Relaxed point defects in Ni8GeSi7 (P-1)

Each is one defect in a periodic cell, named by the atoms that it adds and removes. Nearby atoms may have rearranged, and its site needn't be the most stable one. Unless it was free, the lattice is the bulk crystal's, which may come from another functional.

One interstitial Cl atom (ClGe4Ni32Si28), relaxed in r2SCAN with the lattice free:
65
Lattice="-4.1751 3.8932 -6.8035 8.3485 -7.7745 0.012 -7.0107 -7.5381 0.0053" pbc="T T T"
Si -2.564 -10.379 -5.97
Ni -5.645 -8.796 -5.98
Si -2.11 -7.235 -5.97
Si 0.898 -6.438 -5.967
Ni -4.319 -6.319 -6.011
Ni -2.11 -4.944 -5.962
Ni -9.895 -4.809 -6.019
Si 1.359 -3.511 -5.955
Ni -8.687 -2.445 -6.012
Ni -6.57 -0.663 -5.995
Ni -5.084 1.368 -6.001
Si -6.529 -6.728 -5.936
Si -3.063 -2.798 -5.945
Cl -5.761 -2.641 -5.934
Ni -0.844 -2.626 -5.93
Si -2.902 0.454 -5.948
Si -7.439 -4.527 -5.794
Ge -4.124 -7.939 -4.267
Ni -8.275 -6.28 -4.339
Ni 1.632 -5.042 -4.252
Ni 2.918 -2.742 -4.283
Ni -2.518 -1.115 -4.299
Si -0.26 -0.973 -4.272
Ni -1.858 -8.825 -4.225
Si 0.364 -8.588 -4.211
Ni -0.646 -6.437 -4.223
Ni -5.915 -5.142 -4.234
Si 3.909 -4.882 -4.237
Si -3.665 -4.816 -4.227
Si -0.62 -4.177 -4.231
Ge -4.832 -0.259 -4.224
Si -0.539 -11.603 -4.147
Ni -4.553 -2.677 -4.126
Ge 1.999 -11.154 -2.64
Ni -5.732 -8.645 -2.55
Si 5.549 -7.304 -2.579
Si 1.049 -6.641 -2.607
Si -6.713 -6.507 -2.563
Ni -0.902 -2.552 -2.582
Si -2.577 -10.394 -2.508
Ni -0.287 -10.22 -2.454
Ni 1.986 -8.801 -2.547
Si -2.116 -7.236 -2.497
Ni 3.287 -6.407 -2.489
Ni -4.389 -6.32 -2.529
Ni -2.119 -4.943 -2.503
Ge 1.393 -3.44 -2.501
Si -3.119 -2.782 -2.487
Ni -1.546 -12.58 -2.43
Si -4.162 -7.923 -1.032
Ni -0.437 -6.502 -1.004
Ni 3.542 -10.304 -0.87
Ni -1.89 -8.906 -0.873
Ni 5.795 -8.887 -0.907
Si 0.442 -8.645 -0.86
Si 3.563 -8.043 -0.879
Ni 7.052 -6.592 -0.858
Si -3.833 -4.69 -0.902
Si -0.636 -4.135 -0.879
Si -0.296 -0.963 -0.89
Ni 2.267 -12.719 -0.848
Si 0.075 -11.848 -0.825
Si 3.884 -4.878 -0.789
Ni -4.081 -10.24 -0.687
Ni 1.618 -5.038 -0.736
